Relaxed structures: Immm RbO(011) on P-421m BaTe3(101)

4 cells of RbO(011) on 1 of BaTe3(101), with [100] along [010]; the film is strained by −1.0% and −3.7% in the plane and +2.2% along its normal. The learned potential PET-MAD placed the film on the substrate, for up to three pairs of terminations. DFT then relaxed up to 6 Å on each side of the interface, with the rest of the substrate held and the rest of the film rigid, and the same atoms of each slab alone.

The interface (12 Ba, 32 O, 32 Rb and 36 Te atoms), relaxed in r2SCAN+rVV10:
112
Lattice="7.9709 0 0 0 9.1174 0 0 0 56" pbc="T T F"
Te 5.621 1.037 7.395
Ba 4.074 7.283 8.575
Te 2.45 4.04 8.931
Te 0.132 6.874 8.873
Te 6.355 4.738 9.36
Te 4.152 1.899 9.591
Ba 7.95 1.724 10.122
Te 1.678 7.636 11.073
Te 5.687 8.207 11.452
Ba 3.984 5.025 12.137
Te 0.013 4.834 12.605
Te 2.385 1.945 12.92
Te 6.37 2.645 13.273
Te 3.985 8.857 13.594
Ba 0 8.596 14.064
Te 1.601 5.444 14.827
Te 5.586 6.114 15.235
Ba 3.985 2.963 15.999
Te 0 2.702 16.468
Te 2.385 8.913 16.79
Te 6.37 0.496 17.142
Te 3.985 6.708 17.464
Ba 0 6.447 17.933
Te 1.601 3.295 18.697
Te 5.586 3.965 19.105
Ba 3.985 0.814 19.868
Te 0 0.553 20.338
Te 2.385 6.764 20.659
Te 6.37 7.465 21.012
Te 3.985 4.559 21.333
Ba 0 4.298 21.803
Te 1.601 1.146 22.566
Te 5.586 1.816 22.975
Ba 3.985 7.782 23.738
Te 0 7.521 24.208
Te 2.385 4.615 24.529
Te 6.344 5.297 24.777
Te 3.969 2.402 25.177
Ba 0.038 2.144 25.78
Te 1.629 8.083 26.421
Te 5.63 8.681 26.953
Ba 4.006 5.46 27.55
Te 7.939 5.341 27.772
Te 2.481 2.469 28.708
Te 6.432 3.198 28.772
Te 4.204 0.331 29.197
Ba 0.261 0.078 29.722
Te 1.486 5.897 29.997
O 0.537 0.095 32.149
Rb 4.582 3.174 32.144
Rb 0.6 3.316 32.165
Rb 6.386 7.381 32.202
Rb 2.866 7.591 32.391
O 4.683 0.343 33.022
O 6.544 4.925 33.085
O 2.649 4.957 33.117
O 0.581 8.541 33.478
O 2.592 3.827 34.086
O 6.595 3.826 34.087
O 4.687 8.492 34.169
Rb 2.598 1.169 34.515
Rb 6.704 1.168 34.517
Rb 0.601 5.74 34.632
Rb 4.615 5.639 34.779
Rb 2.633 3.776 36.96
Rb 6.632 3.771 36.957
Rb 0.645 8.376 36.962
Rb 4.643 8.369 36.951
O 2.642 1.047 37.547
O 6.628 1.047 37.547
O 0.649 5.606 37.547
O 4.635 5.606 37.547
O 2.642 0.057 38.693
O 6.628 0.057 38.693
O 0.649 4.615 38.693
O 4.635 4.615 38.693
Rb 0.649 1.875 39.284
Rb 4.635 1.875 39.284
Rb 2.642 6.433 39.284
Rb 6.628 6.433 39.284
Rb 0.65 4.537 41.596
Rb 4.636 4.537 41.596
Rb 2.643 9.095 41.596
Rb 6.628 9.095 41.596
O 0.649 1.796 42.188
O 4.635 1.796 42.188
O 2.642 6.355 42.188
O 6.628 6.355 42.188
O 0.649 0.806 43.334
O 4.635 0.806 43.334
O 2.642 5.365 43.334
O 6.628 5.365 43.334
Rb 2.642 2.624 43.925
Rb 6.628 2.624 43.925
Rb 0.649 7.183 43.925
Rb 4.635 7.183 43.925
Rb 0.639 0.731 46.23
Rb 4.624 0.731 46.23
Rb 2.631 5.29 46.23
Rb 6.617 5.29 46.23
O 2.625 2.538 46.829
O 6.61 2.538 46.829
O 0.632 7.097 46.829
O 4.617 7.097 46.829
O 2.625 1.533 47.961
O 6.61 1.533 47.961
O 0.632 6.092 47.961
O 4.617 6.092 47.961
Rb 0.635 3.325 48.577
Rb 4.62 3.325 48.577
Rb 2.627 7.884 48.577
Rb 6.613 7.884 48.577

The strained slab of Immm RbO(011) alone (32 O and 32 Rb atoms), relaxed in r2SCAN+rVV10:
64
Lattice="7.9709 0 0 0 9.1174 0 0 0 30.24" pbc="T T F"
Rb 0.63 3.092 6.988
Rb 4.615 3.091 6.99
Rb 2.634 7.65 6.988
Rb 6.615 7.651 6.988
O 0.639 0.339 7.623
O 4.624 0.341 7.628
O 2.622 4.899 7.625
O 6.607 4.898 7.625
O 2.622 3.849 8.708
O 6.608 3.849 8.708
O 0.639 8.406 8.704
O 4.624 8.409 8.71
Rb 2.629 1.125 9.343
Rb 6.62 1.124 9.342
Rb 0.63 5.684 9.342
Rb 4.615 5.683 9.342
Rb 2.653 3.79 11.641
Rb 6.637 3.79 11.641
Rb 0.661 8.348 11.64
Rb 4.646 8.349 11.64
O 2.653 1.043 12.23
O 6.639 1.043 12.23
O 0.66 5.602 12.23
O 4.646 5.602 12.23
O 2.653 0.053 13.375
O 6.638 0.053 13.375
O 0.66 4.611 13.375
O 4.646 4.611 13.375
Rb 0.66 1.871 13.966
Rb 4.646 1.871 13.966
Rb 2.653 6.429 13.966
Rb 6.638 6.429 13.966
Rb 0.661 4.532 16.278
Rb 4.646 4.532 16.278
Rb 2.654 9.091 16.278
Rb 6.639 9.091 16.278
O 0.66 1.792 16.87
O 4.646 1.792 16.87
O 2.653 6.351 16.87
O 6.639 6.351 16.87
O 0.66 0.802 18.016
O 4.646 0.802 18.016
O 2.653 5.361 18.016
O 6.638 5.361 18.016
Rb 2.653 2.62 18.607
Rb 6.638 2.62 18.607
Rb 0.66 7.179 18.607
Rb 4.646 7.179 18.607
Rb 0.65 0.727 20.912
Rb 4.635 0.727 20.912
Rb 2.642 5.286 20.912
Rb 6.628 5.286 20.912
O 2.636 2.534 21.511
O 6.621 2.534 21.511
O 0.643 7.093 21.511
O 4.628 7.093 21.511
O 2.636 1.529 22.643
O 6.621 1.529 22.643
O 0.643 6.088 22.643
O 4.628 6.088 22.643
Rb 0.646 3.321 23.26
Rb 4.631 3.321 23.26
Rb 2.638 7.88 23.26
Rb 6.624 7.88 23.26
